Relaxed surfaces of BaRu2O6 (P-31m)

Miller indices refer to the conventional cell with roughly a = 5.2 Å, c = 5.6 Å. A slab's termination, or an adsorbate's site, needn't be the most stable one. Unless it was free, the lattice is the bulk crystal's, which may come from another functional.

A (0001) slab (4 Ba, 24 O and 8 Ru atoms), relaxed in RPBE:
36
Lattice="5.3476 0 0 0 9.2624 0 0 0 27.2242" pbc="T T F"
Ba 5.34 0 8.413
O 2.138 0 9.588
O 4.313 1.817 9.662
O 1.622 2.808 9.704
O 1.622 6.454 9.704
O 4.313 7.446 9.662
O 4.772 4.631 9.754
Ru 0.017 3.109 10.739
Ru 0.017 6.153 10.739
Ru 2.671 1.567 10.76
Ru 2.67 7.696 10.76
O 3.32 0 11.762
O 1.028 1.754 11.796
O 3.703 2.836 11.813
O 0.617 4.631 11.838
O 3.703 6.427 11.813
O 1.028 7.509 11.796
Ba 5.311 0 13.637
Ba 2.711 4.631 13.587
O 2.057 0 15.386
O 4.318 1.796 15.411
O 1.646 2.877 15.428
O 1.646 6.385 15.428
O 4.318 7.467 15.411
O 4.701 4.631 15.462
Ru 2.657 1.522 16.485
Ru 0.003 3.065 16.464
Ru 0.003 6.198 16.464
Ru 2.657 7.74 16.485
O 3.249 0 17.47
O 1.052 1.823 17.52
O 1.052 7.44 17.52
O 3.708 2.815 17.562
O 0.536 4.631 17.636
O 3.708 6.448 17.562
Ba 2.682 4.631 18.811

A (0001) slab with H added as an adsorbate (8 Ba, 1 H, 48 O and 16 Ru atoms, net moment 1 μB), relaxed in RPBE with the first 38 atoms held:
73
Lattice="5.3476 9.2624 0 -5.3476 9.2624 0 0 0 27.2242" pbc="T T F"
Ba -0.008 9.263 7.163
Ba 5.34 9.263 7.163
O -3.21 9.263 8.338
O 2.138 9.263 8.338
O -1.034 1.817 8.412
O -1.034 7.446 8.412
O -1.034 11.079 8.412
O -1.034 16.708 8.412
O 1.622 2.808 8.454
O -0.575 4.631 8.504
O -3.725 6.454 8.454
O 1.622 6.454 8.454
O 1.622 12.071 8.454
O -0.575 13.894 8.504
Ru 0.017 3.109 9.489
Ru 0.017 6.153 9.489
Ru -2.677 7.696 9.51
Ru 2.67 7.696 9.51
Ru -2.677 10.829 9.51
Ru 2.671 10.829 9.51
Ru 0.017 12.372 9.489
Ru 0.017 15.416 9.489
O -4.32 7.509 10.546
O 1.028 7.509 10.546
O -2.028 9.263 10.512
O 3.32 9.263 10.512
O -4.319 11.017 10.546
O 1.028 11.017 10.546
O 0.617 4.631 10.588
O -1.644 6.427 10.563
O 3.703 6.427 10.563
O -1.644 12.098 10.563
O 3.703 12.098 10.563
O 0.617 13.894 10.588
Ba -2.637 4.631 12.337
Ba -2.637 13.894 12.337
Ba -0.037 9.263 12.387
Ba 5.311 9.263 12.387
O -3.307 9.23 14.137
O 2.072 9.261 14.142
O -1.028 11.109 14.117
O -1.016 1.794 14.179
O -0.628 4.661 14.208
O 1.685 6.402 14.201
O -1.006 7.466 14.161
O 1.643 12.143 14.168
O -0.651 13.918 14.232
O 1.655 15.626 14.206
O -0.997 16.754 14.191
O 1.65 2.903 14.309
Ru -0.052 3.129 15.206
Ru 0.022 6.246 15.239
Ru 2.692 7.747 15.249
Ru -2.697 7.756 15.229
Ru -2.619 10.801 15.198
Ru 2.646 10.79 15.23
Ru 0.014 12.348 15.224
Ru 0.019 15.463 15.24
O -2.066 9.296 16.175
O 3.281 9.29 16.236
O -1.607 6.492 16.326
O -4.259 7.425 16.327
O 1.073 7.452 16.292
O 1.049 11.064 16.251
O -1.597 12.066 16.344
O 3.661 12.138 16.294
O 0.956 1.729 16.426
O 0.512 4.636 16.415
O 3.734 6.475 16.35
O 0.542 13.893 16.412
H 0.455 0.893 16.483
Ba -2.652 4.715 17.583
Ba -2.655 13.889 17.551

A (0001) slab with H added as an adsorbate (8 Ba, 1 H, 48 O and 16 Ru atoms, net moment 1 μB), relaxed in RPBE with the first 38 atoms held:
73
Lattice="5.3476 9.2624 0 -5.3476 9.2624 0 0 0 27.2242" pbc="T T F"
Ba -0.008 9.263 7.163
Ba 5.34 9.263 7.163
O -3.21 9.263 8.338
O 2.138 9.263 8.338
O -1.034 1.817 8.412
O -1.034 7.446 8.412
O -1.034 11.079 8.412
O -1.034 16.708 8.412
O 1.622 2.808 8.454
O -0.575 4.631 8.504
O -3.725 6.454 8.454
O 1.622 6.454 8.454
O 1.622 12.071 8.454
O -0.575 13.894 8.504
Ru 0.017 3.109 9.489
Ru 0.017 6.153 9.489
Ru -2.677 7.696 9.51
Ru 2.67 7.696 9.51
Ru -2.677 10.829 9.51
Ru 2.671 10.829 9.51
Ru 0.017 12.372 9.489
Ru 0.017 15.416 9.489
O -4.32 7.509 10.546
O 1.028 7.509 10.546
O -2.028 9.263 10.512
O 3.32 9.263 10.512
O -4.319 11.017 10.546
O 1.028 11.017 10.546
O 0.617 4.631 10.588
O -1.644 6.427 10.563
O 3.703 6.427 10.563
O -1.644 12.098 10.563
O 3.703 12.098 10.563
O 0.617 13.894 10.588
Ba -2.637 4.631 12.337
Ba -2.637 13.894 12.337
Ba -0.037 9.263 12.387
Ba 5.311 9.263 12.387
O 1.607 6.403 14.142
O 1.643 2.864 14.187
O -0.651 4.615 14.21
O -3.688 6.386 14.188
O -1.04 7.48 14.174
O -3.313 9.26 14.164
O 2.054 9.284 14.204
O -1.042 11.04 14.184
O 4.327 11.018 14.21
O 1.626 12.15 14.179
O -0.646 13.88 14.204
O -1.009 16.73 14.181
Ru 0.002 3.059 15.222
Ru -0.013 6.185 15.218
Ru -2.689 7.732 15.249
Ru 2.627 7.695 15.191
Ru 2.622 10.852 15.205
Ru -0.037 12.339 15.229
Ru 0.004 15.466 15.218
Ru -2.705 10.77 15.251
O -2.115 9.255 16.249
O 1.05 1.84 16.303
O -1.634 6.442 16.329
O 3.697 6.434 16.277
O 1.075 7.373 16.299
O 1.073 11.136 16.314
O -1.646 12.073 16.33
O 3.688 12.111 16.307
O 1.061 16.666 16.304
O 0.536 4.616 16.379
O 3.3 9.276 16.407
O 0.495 13.893 16.404
H 2.706 9.262 17.178
Ba 2.668 4.646 17.557
Ba 2.636 13.912 17.564

A (0001) slab with CH3 added as an adsorbate (8 Ba, 1 C, 3 H, 48 O and 16 Ru atoms, net moment 1 μB), relaxed in RPBE with the first 38 atoms held:
76
Lattice="5.3476 9.2624 0 -5.3476 9.2624 0 0 0 27.2242" pbc="T T F"
Ba -0.008 9.263 7.163
Ba 5.34 9.263 7.163
O -3.21 9.263 8.338
O 2.138 9.263 8.338
O -1.034 1.817 8.412
O -1.034 7.446 8.412
O -1.034 11.079 8.412
O -1.034 16.708 8.412
O 1.622 2.808 8.454
O -0.575 4.631 8.504
O -3.725 6.454 8.454
O 1.622 6.454 8.454
O 1.622 12.071 8.454
O -0.575 13.894 8.504
Ru 0.017 3.109 9.489
Ru 0.017 6.153 9.489
Ru -2.677 7.696 9.51
Ru 2.67 7.696 9.51
Ru -2.677 10.829 9.51
Ru 2.671 10.829 9.51
Ru 0.017 12.372 9.489
Ru 0.017 15.416 9.489
O -4.32 7.509 10.546
O 1.028 7.509 10.546
O -2.028 9.263 10.512
O 3.32 9.263 10.512
O -4.319 11.017 10.546
O 1.028 11.017 10.546
O 0.617 4.631 10.588
O -1.644 6.427 10.563
O 3.703 6.427 10.563
O -1.644 12.098 10.563
O 3.703 12.098 10.563
O 0.617 13.894 10.588
Ba -2.637 4.631 12.337
Ba -2.637 13.894 12.337
Ba -0.037 9.263 12.387
Ba 5.311 9.263 12.387
O 1.616 12.113 14.147
O -1.001 1.821 14.171
O 1.669 2.9 14.196
O -0.651 4.665 14.201
O 1.615 6.387 14.172
O -1.062 7.499 14.176
O 2.087 9.242 14.184
O -3.33 9.282 14.169
O -1.04 11.041 14.175
O -0.646 13.897 14.204
O 1.64 15.659 14.187
O -1.025 16.736 14.172
Ru 0.008 3.084 15.216
Ru -0.051 6.21 15.226
Ru 2.627 7.67 15.191
Ru 2.647 10.828 15.193
Ru -0.002 12.33 15.22
Ru -0.001 15.454 15.209
Ru -2.723 7.77 15.25
Ru -2.689 10.807 15.252
O 1.063 1.889 16.316
O -1.638 2.841 16.282
O 3.677 6.4 16.296
O -1.652 6.475 16.331
O 1.062 7.421 16.28
O 3.378 9.241 16.335
O -2.13 9.278 16.252
O 1.084 11.143 16.283
O -1.624 12.075 16.336
O 1.031 16.695 16.294
O 0.49 4.661 16.403
O 0.541 13.907 16.377
Ba -2.673 4.634 17.553
Ba 2.629 4.592 17.561
C 3.293 9.235 17.751
H 3.824 8.348 18.131
H 2.242 9.215 18.091
H 3.792 10.138 18.137

A (0001) slab with CH3 added as an adsorbate (8 Ba, 1 C, 3 H, 48 O and 16 Ru atoms, net moment 1 μB), relaxed in RPBE with the first 38 atoms held:
76
Lattice="5.3476 9.2624 0 -5.3476 9.2624 0 0 0 27.2242" pbc="T T F"
Ba -0.008 9.263 7.163
Ba 5.34 9.263 7.163
O -3.21 9.263 8.338
O 2.138 9.263 8.338
O -1.034 1.817 8.412
O -1.034 7.446 8.412
O -1.034 11.079 8.412
O -1.034 16.708 8.412
O 1.622 2.808 8.454
O -0.575 4.631 8.504
O -3.725 6.454 8.454
O 1.622 6.454 8.454
O 1.622 12.071 8.454
O -0.575 13.894 8.504
Ru 0.017 3.109 9.489
Ru 0.017 6.153 9.489
Ru -2.677 7.696 9.51
Ru 2.67 7.696 9.51
Ru -2.677 10.829 9.51
Ru 2.671 10.829 9.51
Ru 0.017 12.372 9.489
Ru 0.017 15.416 9.489
O -4.32 7.509 10.546
O 1.028 7.509 10.546
O -2.028 9.263 10.512
O 3.32 9.263 10.512
O -4.319 11.017 10.546
O 1.028 11.017 10.546
O 0.617 4.631 10.588
O -1.644 6.427 10.563
O 3.703 6.427 10.563
O -1.644 12.098 10.563
O 3.703 12.098 10.563
O 0.617 13.894 10.588
Ba -2.637 4.631 12.337
Ba -2.637 13.894 12.337
Ba -0.037 9.263 12.387
Ba 5.311 9.263 12.387
O -1.031 7.471 14.143
O 2.095 9.265 14.12
O -1.031 11.092 14.121
O -0.984 1.789 14.221
O -0.644 4.645 14.222
O 1.664 6.397 14.186
O -3.314 9.259 14.162
O 1.668 12.133 14.161
O -0.647 13.897 14.217
O 1.639 15.638 14.178
O -1.006 16.737 14.177
O 1.655 2.921 14.359
Ru -0.049 3.144 15.249
Ru 0.001 6.255 15.23
Ru 2.681 7.736 15.231
Ru -2.714 7.76 15.219
Ru -2.601 10.804 15.228
Ru 2.665 10.779 15.232
Ru 0.037 12.334 15.213
Ru 0.013 15.449 15.221
O -2.075 9.279 16.199
O 3.255 9.267 16.234
O 1.06 11.047 16.24
O -1.624 6.498 16.312
O 3.717 6.45 16.33
O -4.261 7.386 16.326
O 1.051 7.477 16.257
O 3.661 12.131 16.326
O 0.477 4.686 16.44
O -1.545 12.046 16.357
O 0.557 13.882 16.387
O 1.058 1.89 16.518
H 0.096 0.21 17.327
Ba -2.67 13.858 17.52
C 0.64 1.111 17.638
Ba -2.662 4.736 17.582
H -3.816 10.073 18.214
H -0.027 1.718 18.277
